Relaxed structures: amorphous Si94N6 at 2.399 g/cm³

A learned potential made each cell by melting and quenching, and DFT then relaxed it at 0 K.

A cell of the glass, at a fixed density (6 N and 94 Si atoms), relaxed in r2SCAN+rVV10:
100
Lattice="12.3541 0 0 0 12.3541 0 0 0 12.3541" pbc="T T T"
Si 4.171 10.364 0.031
Si 0.015 2.009 0.328
Si 8.405 11.278 0.263
Si 0.251 12.054 0.605
Si 0.585 8.202 0.693
N 6.928 8.16 1.06
Si 10.295 2.565 1.226
Si 10.409 4.958 1.246
Si 10.553 10.912 1.175
Si 3.218 1.485 1.27
Si 2.306 5.117 1.312
Si 6.086 9.666 1.417
N 7.141 11.1 1.429
Si 2.654 11.497 1.428
Si 6.605 6.488 1.565
Si 1.511 2.963 1.829
Si 0.208 6.119 1.823
Si 6.713 2.265 2.082
Si 1.659 9.487 2.353
Si 4.288 6.042 2.505
Si 6.557 12.338 2.529
Si 8.568 5.572 2.711
Si 4.565 2.465 2.916
Si 4.342 11.659 3.105
Si 3.45 8.132 3.225
Si 5.233 9.571 3.535
Si 10.502 10.661 3.516
Si 8.057 3.464 3.604
Si 10.192 2.406 3.835
Si 0.301 2.661 3.832
Si 12.176 6.382 4.116
Si 4.541 4.363 4.199
Si 0.328 10.165 4.169
Si 9.749 6.699 4.409
Si 3.643 1.018 4.492
Si 9.235 9.004 4.643
Si 9.804 0.229 4.706
Si 7.489 12.158 4.683
N 1.247 11.487 4.891
Si 1.31 0.882 4.98
Si 7.02 9.856 5.041
Si 0.785 4.485 5.291
Si 6.488 3.587 5.394
Si 0.504 8.162 5.431
Si 2.802 8.518 5.392
Si 2.575 10.832 5.874
Si 3.038 4.277 5.979
Si 6.262 1.2 6.097
Si 9.957 3.516 6.165
Si 9.738 5.808 6.603
Si 4.111 0.332 6.722
Si 10.639 0.335 6.942
Si 9.96 9.017 6.885
Si 0.357 1.436 7.079
Si 4.261 8.011 7.054
Si 12.053 3.653 7.162
Si 11.547 7.3 7.192
Si 6.158 9.454 7.204
Si 6.289 4.923 7.401
Si 4.072 5.749 7.461
Si 3.663 2.502 7.641
Si 9.239 2.04 7.828
Si 11.299 10.603 7.798
Si 1.353 10.567 7.855
Si 7.095 1.366 8.316
Si 8.021 6.268 8.268
Si 8.075 8.623 8.253
Si 4.869 11.153 8.431
Si 5.702 3.169 8.783
Si 1.226 0.253 8.903
Si 3.55 9.281 8.869
Si 0.638 7.342 9.068
Si 2.767 6.082 9.402
Si 11.822 4.04 9.451
Si 2.66 1.82 9.663
Si 9.724 3.075 9.856
Si 1.276 9.435 9.941
Si 8.473 10.246 9.904
Si 10.789 10.263 10.072
Si 7.339 12.251 10.125
Si 8.555 5.091 10.238
Si 6.467 7.062 10.352
Si 4.174 7.622 10.449
Si 12.158 6.001 10.699
Si 0.205 11.552 10.704
Si 5.122 11.844 10.727
Si 1.004 2.939 10.755
Si 4.955 3.734 10.935
Si 1.891 4.992 11.344
Si 4.167 1.557 11.438
N 8.371 0.294 11.533
N 7.996 9.928 11.574
Si 8.898 1.951 11.747
Si 10.067 6.151 11.653
Si 2.605 8.687 11.755
Si 6.706 5.214 11.857
Si 7.878 8.263 11.946
N 9.556 7.77 12.09
Si 10.863 8.977 12.116
Si 6.849 2.917 12.204

A cell of the glass, at a fixed density (6 N and 94 Si atoms), relaxed in r2SCAN+rVV10:
100
Lattice="12.3541 0 0 0 12.3541 0 0 0 12.3541" pbc="T T T"
Si 11.507 2.117 0.047
Si 2.254 5.131 0.027
N 6.112 11.175 0.123
Si 9.329 6.012 0.22
Si 8.216 4.032 0.537
Si 5.216 9.74 0.468
N 0.364 1.102 0.748
Si 7.734 11.299 0.862
Si 5.744 1.842 1.189
Si 6.757 8.055 1.179
Si 6.011 4.1 1.273
Si 9.624 2.455 1.593
Si 11.471 8.812 1.675
Si 3.32 9.82 1.895
Si 2.75 12.044 1.87
Si 7.776 0.959 2.055
Si 10.32 6.785 2.167
Si 0.725 0.744 2.422
Si 1.869 4.959 2.422
Si 7.871 9.691 2.395
Si 4.006 1.381 2.753
Si 1.232 8.473 2.812
Si 10.091 10.213 2.841
Si 6.7 6.705 3.087
Si 1.997 2.616 3.231
Si 12.238 5.951 3.234
Si 6.512 4.419 3.503
Si 11.544 11.793 3.649
Si 10.202 2.777 3.875
Si 4.326 9.449 3.944
Si 8.781 7.12 4.001
Si 6.445 10.478 4.034
Si 7.046 0.45 4.326
Si 3.191 5.539 4.336
Si 4.853 7.212 4.334
Si 0.632 10.043 4.413
Si 11.965 4.08 4.642
Si 11.966 7.889 4.806
Si 9.901 8.988 4.789
Si 4.957 1.484 4.892
Si 8.127 3.375 4.85
Si 4.831 3.898 5.017
Si 10.632 0.858 5.193
Si 1.455 2.818 5.55
Si 8.75 5.492 5.68
N 1.59 10.539 5.793
Si 3.175 9.815 5.964
Si 8.591 0.176 6.117
Si 6.795 9.505 6.128
Si 10.851 4.951 6.408
Si 2.12 6.029 6.45
Si 0.155 1.117 6.574
Si 5.559 7.524 6.552
Si 9.081 10.164 6.655
Si 12.277 6.752 6.784
Si 4.677 0.611 7.138
Si 5.089 10.681 7.12
Si 3.333 7.853 7.166
Si 0.784 11.311 7.151
Si 4.868 4.075 7.359
Si 2.491 3.973 7.468
Si 8.219 1.924 7.677
Si 10.106 3.368 7.898
Si 8.189 6.135 7.861
Si 11.127 10.432 8.054
Si 5.91 2.243 8.316
Si 5.932 5.967 8.256
Si 9.047 8.286 8.256
Si 11.429 8.161 8.428
Si 11.85 2.046 8.591
Si 1.946 10.608 9.102
Si 3.58 12.318 9.174
Si 2.751 8.37 9.346
Si 1.312 3.189 9.415
Si 5.582 10.113 9.357
Si 9.245 4.778 9.491
Si 8.539 1.437 9.98
Si 7.769 9.174 10.015
N 4.992 11.657 10.008
Si 10.738 11.115 10.308
Si 10.825 1.064 10.419
Si 2.794 1.727 10.475
N 7.623 0.088 10.583
Si 5.094 2.681 10.624
Si 5.659 6.423 10.588
Si 11.878 7.563 10.588
Si 7.697 3.5 10.681
Si 4.624 8.525 10.792
Si 10.896 5.526 10.966
Si 1.729 7.132 11.135
Si 8.599 11.06 11.072
Si 6.005 12.327 11.203
Si 1.291 10.717 11.323
Si 0.322 4.038 11.437
Si 7.638 7.318 11.521
N 5.503 1.463 11.844
Si 4.586 4.699 11.796
Si 11.674 9.526 11.791
Si 1.768 0.476 12.233
Si 2.655 9.005 12.159

A cell of the glass, at a fixed density (6 N and 94 Si atoms), relaxed in r2SCAN+rVV10:
100
Lattice="12.3541 0 0 0 12.3541 0 0 0 12.3541" pbc="T T T"
Si 6.613 9.515 0.107
Si 5.685 7.347 0.404
Si 3.37 7.182 0.623
Si 9.244 11.82 0.774
Si 3.53 4.906 1
Si 9.867 4.905 1.039
Si 12.056 5.731 1.175
Si 9.014 7.064 1.243
Si 10.294 1.502 1.293
Si 1.436 1.648 1.3
Si 3.508 11.316 1.684
Si 5.836 10.981 1.829
Si 6.53 0.941 1.869
Si 1.452 4.218 1.878
Si 1.412 10.112 1.887
Si 6.915 6.58 2.228
N 6.823 4.833 2.43
Si 5.163 4.267 2.642
Si 2.147 8.06 2.595
Si 8.416 4.109 2.743
Si 9.274 10.513 2.748
Si 3.027 0.926 2.844
Si 12.083 1.192 2.755
Si 8.506 1.79 2.789
Si 10.173 8.254 2.823
Si 12.328 7.233 2.895
Si 5.03 2.039 3.193
Si 0.349 11.42 3.499
Si 7.109 10.574 3.716
N 6.422 7.167 3.802
N 4.563 5.024 4.112
Si 1.417 3.878 4.187
N 2.92 8.285 4.15
Si 12.065 5.523 4.443
Si 10.596 11.3 4.491
Si 9.854 4.613 4.605
Si 7.089 8.515 4.695
Si 2.384 11.89 4.747
Si 9.378 0.959 4.851
Si 0.15 2.095 4.935
Si 5.526 6.205 4.931
Si 9.288 7.919 4.94
Si 3.49 4.15 5.284
Si 2.309 9.494 5.341
Si 4.98 2.299 5.507
Si 3.556 7.34 5.478
Si 4.479 0.069 5.815
Si 10.479 2.746 5.849
Si 6.577 11.42 5.877
Si 10.547 9.477 5.956
Si 9.1 6.046 6.264
Si 0.345 8.613 6.435
Si 1.278 0.637 6.5
Si 0.242 6.249 6.585
Si 8.047 0.691 6.711
Si 6.928 5.325 6.716
Si 6.826 2.868 6.847
Si 6.212 9.263 6.787
Si 2.521 5.708 6.851
Si 3.923 8.978 7.242
Si 2.132 2.686 7.583
Si 3.493 0.163 7.876
Si 10.719 5.629 7.89
Si 9.871 11.99 7.889
Si 12.25 11.748 8.013
Si 9.603 9.671 8.067
Si 10.462 3.294 8.196
Si 2.651 10.487 8.54
Si 3.694 6.947 8.567
Si 0.127 9.413 8.632
Si 5.653 5.698 8.741
Si 7.462 9.115 8.778
Si 5.728 3.334 8.853
Si 0.256 2.82 9.009
N 10.809 8.813 9.034
Si 3.848 2.053 9.114
Si 10.497 7.165 9.629
Si 12.33 0.73 9.964
Si 10.146 12.274 10.121
Si 9.167 2.701 10.241
Si 8.253 7.414 10.187
Si 4.122 10.239 10.324
Si 6.461 10.605 10.378
N 8.824 1 10.518
Si 1 8.529 10.643
Si 3.228 8.039 10.728
Si 7.076 3.643 10.797
Si 0.4 4.115 10.933
Si 6.603 5.975 10.906
Si 12.215 6.465 11.223
Si 7.552 0.194 11.39
Si 3.958 1.642 11.381
Si 10.345 10.44 11.67
Si 1.096 0.007 11.832
Si 3.32 11.837 11.806
Si 10.677 3.242 11.954
Si 8.764 8.739 12.007
Si 6.153 1.934 12.119
Si 2.397 3.307 12.07
Si 0.265 10.177 12.191

A cell of the glass, at a fixed density (6 N and 94 Si atoms), relaxed in r2SCAN+rVV10:
100
Lattice="12.3541 0 0 0 12.3541 0 0 0 12.3541" pbc="T T T"
Si 4.074 0.948 0.114
Si 6.256 6.465 0.118
Si 0.38 1.106 0.189
Si 2.358 2.493 0.202
Si 8.086 10.019 0.185
Si 11.248 2.987 0.728
Si 3.246 5.763 0.727
Si 7.869 4.866 0.926
Si 10.734 6.858 0.868
Si 4.504 9.822 0.959
Si 1.267 8.958 1.056
Si 11.301 9.088 1.113
Si 7.426 12.074 1.074
Si 12.236 5.115 1.163
Si 6.481 3.137 1.611
Si 5.158 11.97 1.705
Si 5.826 8.149 1.887
Si 2.777 3.911 2.028
Si 2.511 10.634 1.962
Si 8.077 8.564 2.103
Si 1.084 0.152 2.292
Si 9.022 6.394 2.312
Si 7.939 1.525 2.436
Si 10.219 1.863 2.524
Si 2.422 7.251 2.524
Si 9.911 9.733 2.901
Si 4.747 3.566 3.145
Si 1.198 5.284 3.066
N 12.217 11.617 3.192
Si 10.52 11.965 3.292
Si 4.604 7.411 3.695
Si 4.816 0.141 4.076
Si 1.407 1.628 4.126
Si 2.398 10.197 4.219
Si 6.993 0.853 4.439
Si 11.494 2.525 4.355
Si 5.495 5.359 4.409
Si 9.79 5.707 4.466
Si 3.655 2.14 4.649
Si 1.108 8.329 4.622
Si 11.994 4.719 4.736
Si 11.199 8.984 4.709
Si 0.268 10.984 4.779
Si 7.722 4.678 5.143
Si 7.931 11.371 5.411
Si 4.106 10.849 5.599
Si 4.931 8.69 5.7
Si 10.169 11.902 5.738
Si 7.642 2.489 5.965
Si 1.156 0.372 6.11
Si 9.984 1.9 6.131
Si 10.278 7.342 6.102
Si 7.121 9.325 6.24
Si 4.726 5.303 6.631
Si 4.029 2.996 6.884
Si 1.434 8.121 6.96
Si 0.269 4.513 7.062
Si 8.223 7.512 7.115
Si 7.041 5.538 7.193
Si 3.683 7.374 7.286
Si 2.897 11.735 7.383
Si 12.026 6.689 7.531
Si 7.561 11.752 7.689
Si 6.051 2.137 7.819
Si 11.001 3.021 7.908
N 7.182 10.058 7.856
Si 0.405 1.488 8.023
Si 10.411 11.217 8.03
Si 2.054 3.13 8.244
N 6.335 0.465 8.253
Si 1.554 10.125 8.42
N 9.006 12.136 8.599
Si 7.881 8.89 9.047
Si 12.348 11.842 9.096
Si 3.492 0.631 9.343
Si 7.673 4.813 9.309
Si 10.146 9.332 9.451
Si 9.353 3.18 9.574
Si 11.453 7.405 9.637
Si 3.554 7.317 9.676
Si 5.832 3.546 9.787
Si 5.681 12.225 9.797
Si 9.15 0.857 9.98
Si 2.363 3.827 10.549
Si 4.278 5.181 10.451
Si 7.684 6.883 10.544
Si 1.256 7.511 10.61
Si 2.366 10.073 10.649
Si 6.54 10.064 10.636
Si 4.459 9.142 11.019
Si 9.951 6.33 11.126
Si 11.144 12.337 11.077
Si 2.312 12.318 11.246
Si 7.278 0.723 11.353
Si 9.622 4.051 11.732
Si 1.338 5.527 11.743
N 1.501 8.901 11.664
Si 10.279 10.227 11.657
Si 5.828 2.404 11.83
N 4.716 5.702 12.104

A cell of the glass, at a fixed density (6 N and 94 Si atoms), relaxed in r2SCAN+rVV10:
100
Lattice="12.3541 0 0 0 12.3541 0 0 0 12.3541" pbc="T T T"
Si 2.546 7.781 0.04
Si 6.084 2.873 0.142
Si 4.85 7.315 0.1
Si 5.446 11.402 0.139
Si 2.119 4.368 0.172
Si 3.071 11.787 0.263
Si 11.005 3.219 0.724
Si 8.799 6.064 0.661
Si 12.096 11.23 0.875
Si 11.052 5.503 1.01
Si 10.149 0.096 1.249
Si 1.218 0.652 1.306
Si 9.101 9.174 2.076
Si 5.326 6.303 2.205
Si 5.356 2.217 2.323
Si 2.24 8.366 2.278
Si 5.894 10.996 2.408
Si 4.02 0.105 2.543
Si 2.214 4.621 2.602
Si 7.627 6.108 2.645
Si 0.373 9.758 2.583
Si 10.659 1.879 2.66
Si 8.938 11.336 2.786
N 5.85 9.322 2.923
N 7.284 11.848 3.012
Si 4.477 4.32 3.084
Si 11.664 6.271 3.172
Si 4.432 8.314 3.167
Si 7.331 8.368 3.264
Si 10.912 8.426 3.294
Si 6.92 1.086 3.679
Si 1.523 6.628 3.71
Si 0.394 1.205 3.791
Si 8.851 2.316 4.208
Si 0.948 3.426 4.182
Si 8.748 4.634 4.245
Si 0.341 11.05 4.487
Si 2.693 12.066 4.473
Si 11.169 4.615 4.724
N 3.973 8.449 4.834
Si 10.233 11.275 4.758
Si 4.482 5.019 5.351
Si 7.923 7.896 5.44
Si 9.97 9.04 5.353
N 1.752 6.833 5.5
Si 3.464 9.977 5.53
Si 5.75 0.724 5.677
Si 2.723 3.576 5.839
Si 3.467 7.125 5.829
Si 3.52 1.347 6.037
Si 8.22 5.679 6.263
Si 0.074 1.194 6.408
Si 1.25 9.954 6.449
Si 5.459 10.859 6.399
Si 10.25 0.337 6.593
Si 9.141 2.355 6.609
Si 7.196 9.422 6.92
Si 6.142 5.033 7.018
Si 11.554 5.004 7.025
Si 0.744 6.901 6.97
N 0.32 8.62 7.14
Si 7.112 1.479 7.392
Si 10.97 9.006 7.424
Si 1.185 11.923 7.752
Si 0.241 3.036 7.965
Si 2.36 4.03 8.087
Si 3.242 0.451 8.237
Si 9.589 5.43 8.203
Si 3.83 7.641 8.184
Si 10.347 11.129 8.329
Si 6.33 3.286 8.526
Si 4.916 11.291 8.585
Si 5.852 6.652 8.701
Si 2.119 6.225 8.826
Si 9.861 7.646 8.91
Si 7.603 8.27 8.862
Si 6.804 0.108 9.267
Si 4.069 3.08 9.365
Si 12.116 11.974 9.574
N 3.367 1.471 9.658
Si 8.428 3.903 9.677
Si 3.901 9.516 9.675
Si 11.997 1.97 10.037
Si 8.675 11.247 9.964
Si 5.554 5.803 10.885
Si 10.947 8.275 10.933
Si 7.629 9.371 10.866
Si 9.921 2.554 10.958
Si 1.473 6.149 11.129
Si 12.344 10.242 11.13
Si 11.556 6.035 11.172
Si 3.163 1.509 11.37
Si 2.286 9.862 11.37
Si 6.659 0.831 11.518
Si 4.197 3.899 11.542
Si 5.43 9.342 11.452
Si 8.988 0.518 11.632
Si 7.482 4.729 11.652
Si 0.774 2.452 12.155
Si 9.059 8.289 12.292

A cell of the glass, at a fixed density (6 N and 94 Si atoms), relaxed in r2SCAN+rVV10:
100
Lattice="12.3541 0 0 0 12.3541 0 0 0 12.3541" pbc="T T T"
Si 5.233 2.93 0.198
Si 7.098 8.748 0.341
Si 8.843 1.267 0.508
Si 6.263 10.903 0.546
Si 8.457 5.245 0.683
Si 1.753 0.67 0.938
Si 2.481 9.309 1.048
Si 0 4.681 1.104
Si 3.572 6.105 1.092
Si 10.675 10.836 1.371
Si 7.251 0.156 1.811
Si 8.937 3.218 1.833
Si 11.207 8.56 1.773
Si 7.624 7.093 1.862
Si 4.362 10.402 1.864
Si 5.548 1.787 2.244
Si 12.339 12.187 2.195
Si 3.667 0.243 2.384
Si 1.802 5.407 2.458
Si 5.416 6.703 2.506
Si 11.07 3.532 2.726
Si 0.972 8.768 2.743
Si 9.301 8.125 3.207
Si 4.948 8.799 3.525
Si 9.667 10.423 3.477
Si 11.506 1.431 3.576
Si 7.411 2.876 3.608
Si 2.294 3.474 3.667
Si 0.899 10.823 3.86
Si 7.678 11.563 3.902
Si 5.614 5.045 4.148
Si 1.512 6.976 4.127
Si 4.442 3.069 4.205
N 7.3 4.499 4.299
Si 2.638 12.282 4.471
Si 1.155 1.792 4.72
Si 10.826 4.749 4.737
Si 6.788 9.554 4.745
Si 3.429 7.909 5.055
Si 7.744 1.157 5.217
Si 8.584 5.351 5.161
Si 11.434 10.236 5.197
Si 10.036 1.12 5.347
Si 8.212 7.73 5.469
Si 0.12 6.1 5.814
Si 4.593 6.077 5.919
Si 10.739 3.066 6.368
Si 3.677 11.637 6.52
Si 4.482 2.582 6.551
Si 11.773 8.256 6.551
Si 10.535 11.72 6.782
N 5.42 11.836 6.823
Si 3.183 9.287 6.898
Si 6.479 10.414 6.872
Si 0.675 2.302 7.022
Si 6.534 6.633 6.964
Si 6.225 1.045 7.084
Si 9.576 8.286 7.345
Si 2.788 1.247 7.511
Si 1.344 4.631 7.5
Si 8.152 5.009 7.465
Si 3.757 4.615 7.555
Si 8.917 2.835 7.779
Si 8.758 10.503 7.791
Si 1.2 8.779 8.028
Si 5.167 8.936 8.079
Si 12.122 0.372 8.193
N 5.924 7.403 8.395
Si 9.221 6.524 8.887
Si 0.992 10.876 8.906
Si 6.739 1.134 9.441
Si 0.687 5.322 9.694
Si 10.05 2.889 9.812
Si 4.632 4.425 9.82
Si 2.931 1.13 9.852
Si 10.764 5.096 9.975
Si 6.435 6.862 9.962
Si 4.895 10.071 10.022
N 8.137 7.156 10.123
Si 8.699 10.609 10.141
N 6.211 5.155 10.186
Si 1.152 7.615 10.165
Si 2.907 11.211 10.203
Si 11.455 1.098 10.321
Si 4.901 2.146 10.379
Si 6.593 11.467 10.603
Si 8.105 2.354 10.928
N 12.166 8.502 10.907
Si 12.184 10.293 10.859
Si 8.747 8.489 11.087
Si 1.174 1.761 11.265
Si 5.208 8.212 11.371
Si 6.945 4.267 11.546
Si 10.32 11.678 11.483
Si 1.294 4.023 11.589
Si 2.982 7.695 11.853
Si 10.875 7.908 11.937
Si 3.552 4.385 11.956
Si 10.619 5.664 12.215
Si 1.65 11.01 12.155
